Relaxed surfaces of CaSb3S3Br5 (Pm)

Miller indices refer to the conventional cell with roughly a = 8.4 Å, b = 4.0 Å, c = 9.9 Å, beta = 90.5°. A slab's termination, or an adsorbate's site, needn't be the most stable one. Unless it was free, the lattice is the bulk crystal's, which may come from another functional.

A (001) slab (10 Br, 2 Ca, 6 S and 6 Sb atoms), relaxed in r2SCAN+rVV10 with the first 15 atoms held:
24
Lattice="4.0011 0 0 0 8.2883 0 0 0 36.2477" pbc="T T F"
Br 2.001 8.275 12.258
Br 2.001 4.424 13.707
Ca 0 6.926 13.887
Br 0 1.514 14.991
S 2.001 6.876 15.961
Sb 2.001 0.74 16.882
Br 0 4.09 17.449
Br 0 8.27 18.799
Sb 2.001 5.251 19.138
S 2.001 2.887 20.028
S 0 5.554 20.936
Sb 0 3.21 21.708
Br 2.001 0.092 22.197
Br 2.001 4.529 23.645
Ca 0 7.031 23.826
Br 0 4.103 7.5
Sb 2.001 5.081 9.298
S 2.001 2.748 10.139
S 0 5.429 11.063
Sb 0 3.085 11.875
Br 0 1.618 25.026
S 2.001 6.857 25.828
Sb 2.001 0.637 26.918
Br 0 8.133 28.725

A (100) slab (10 Br, 2 Ca, 6 S and 6 Sb atoms), relaxed in r2SCAN+rVV10 with the first 9 atoms held:
24
Lattice="4.0011 0 0 0 9.9393 0 0 0 30.2762" pbc="T T F"
Br 0 6.605 12.905
Br 2.001 3.206 12.98
Sb 2.001 8.514 13.684
Br 0 0.457 14.478
S 2.001 5.345 15.798
Sb 0 3.662 16.103
Br 0 7.911 17.028
Br 2.001 1.71 17.401
Sb 2.001 6.21 18.171
S 2.001 5.544 7.475
Sb 0 3.895 7.956
Br 0 8.198 8.594
Br 2.001 1.917 9.139
Sb 2.001 6.586 9.817
S 0 4.738 10.217
S 2.001 9.455 11.519
Ca 0 1.587 11.695
S 0 4.418 18.436
S 2.001 9.341 19.868
Ca 0 1.488 20.036
Br 2.001 3.104 21.171
Br 0 6.466 21.213
Sb 2.001 8.381 21.994
Br 0 0.282 22.923

A (20-1) slab (20 Br, 4 Ca, 12 S and 12 Sb atoms), relaxed in r2SCAN+rVV10 with the first 19 atoms held:
48
Lattice="4.0011 0 0 0 21.6181 0 0 0 31.3431" pbc="T T F"
S 2.001 9.278 13.14
Br 0 6.121 13.306
S 0 14.403 13.779
Br 0 18.185 13.804
Ca 0 11.165 14.001
Sb 2.001 16.176 14.207
Sb 2.001 7.585 14.757
Sb 0 2.177 15.131
S 2.001 3.849 15.494
Br 2.001 21.495 15.582
Br 2.001 12.133 15.882
Br 0 9.019 16.212
S 2.001 18.457 16.95
Br 0 15.301 17.116
S 0 1.965 17.59
Br 0 5.747 17.614
Ca 0 20.345 17.811
Sb 2.001 3.737 18.018
Sb 2.001 16.765 18.567
Sb 0 5.569 7.653
S 2.001 7.291 7.852
Br 2.001 3.338 7.994
S 2.001 0.203 9.21
Br 0 18.607 9.31
Br 0 9.301 9.939
S 0 5.479 10.067
Ca 0 1.933 10.265
Sb 2.001 7.325 10.393
Sb 2.001 20.044 10.729
Sb 0 14.611 11.363
Br 2.001 12.319 11.705
S 2.001 16.29 11.663
Br 2.001 3.017 12.046
Br 0 21.413 12.333
Sb 0 11.304 18.891
Br 2.001 9.094 19.248
S 2.001 12.996 19.382
Br 2.001 21.32 19.557
Br 0 18.13 20.069
S 2.001 6.082 20.844
Br 0 2.891 20.977
S 0 10.968 21.329
Br 0 14.734 21.732
Ca 0 7.884 21.848
Sb 2.001 12.665 21.846
Sb 2.001 4.358 22.419
Br 2.001 9.026 23.49
Br 0 5.699 24.01

A (10-1) slab (10 Br, 2 Ca, 6 S and 6 Sb atoms), relaxed in r2SCAN+rVV10 with the first 10 atoms held:
24
Lattice="4.0011 0 0 0 13.0088 0 0 0 25.5765" pbc="T T F"
S 0 12.906 10.389
Br 0 7.045 11.138
Sb 2.001 1.466 11.317
Br 0 3.506 11.52
Br 2.001 10.119 11.734
Br 0 12.786 13.842
Br 2.001 6.15 14.19
Sb 0 8.481 14.432
S 2.001 2.844 14.609
S 2.001 9.973 15.27
Br 0 5.196 7.446
Br 2.001 11.585 7.782
Sb 0 0.804 8.136
S 2.001 8.274 8.236
S 2.001 2.324 8.937
Sb 2.001 6.148 9.216
Ca 0 9.662 9.682
Sb 2.001 0.783 15.698
Ca 0 4.386 16.05
S 0 7.518 16.696
Br 0 1.689 17.538
Sb 2.001 9.045 17.587
Br 2.001 4.901 17.99
Br 0 11.073 17.99

A (10-2) slab (15 Br, 3 Ca, 9 S and 9 Sb atoms), relaxed in r2SCAN+rVV10 with the first 17 atoms held:
36
Lattice="4.0011 0 0 0 19.418 0 0 0 31.0095" pbc="T T F"
S 0 9.903 12.769
Br 2.001 6.83 13.132
S 2.001 18.433 13.477
Sb 2.001 16.114 13.787
Br 2.001 2.277 14.158
Sb 2.001 11.084 14.158
Br 0 12.946 15.015
Sb 0 4.401 15.148
Ca 0 0.035 15.284
Br 0 16.416 15.808
Br 0 8.664 15.994
S 2.001 5.539 16.426
S 0 2.783 17.011
Br 2.001 19.128 17.374
S 2.001 11.313 17.719
Sb 2.001 8.993 18.03
Sb 2.001 3.963 18.4
Br 0 3.7 7.323
S 2.001 6.263 9.192
Sb 2.001 3.926 9.283
Br 2.001 9.505 9.883
Sb 0 11.495 10.934
Ca 0 7.007 11.029
Br 0 3.997 11.423
Br 0 15.779 11.794
S 2.001 12.664 12.194
Br 2.001 14.645 18.308
Sb 0 16.703 19.278
Br 0 5.735 19.397
Ca 0 12.311 19.572
Br 0 9.253 20.074
S 2.001 17.841 20.625
S 0 15.058 21.113
Br 2.001 12.146 21.561
Sb 2.001 16.194 22.489
Br 0 17.931 23.583

A (101) slab (10 Br, 2 Ca, 6 S and 6 Sb atoms), relaxed in r2SCAN+rVV10 with the first 10 atoms held:
24
Lattice="4.0011 0 0 0 12.8741 0 0 0 25.7706" pbc="T T F"
Br 0 8.933 10.433
S 0 1.643 10.931
Sb 2.001 6.982 11.037
Br 0 5.019 11.669
Br 2.001 11.774 11.862
Ca 0 0.351 13.909
Br 2.001 2.466 13.914
Br 0 8.673 13.983
S 2.001 5.918 14.694
S 2.001 11.592 15.189
Br 2.001 9.723 6.905
Br 0 3.332 7.506
Ca 0 7.956 7.789
S 2.001 0.573 8.275
S 2.001 6.277 8.761
Sb 2.001 2.788 9.483
Sb 0 12.431 9.673
Sb 2.001 8.022 15.977
Sb 0 4.791 16.139
Br 0 1.312 16.894
S 0 6.931 17.374
Sb 2.001 12.237 17.434
Br 2.001 4.149 18.098
Br 0 10.307 18.119
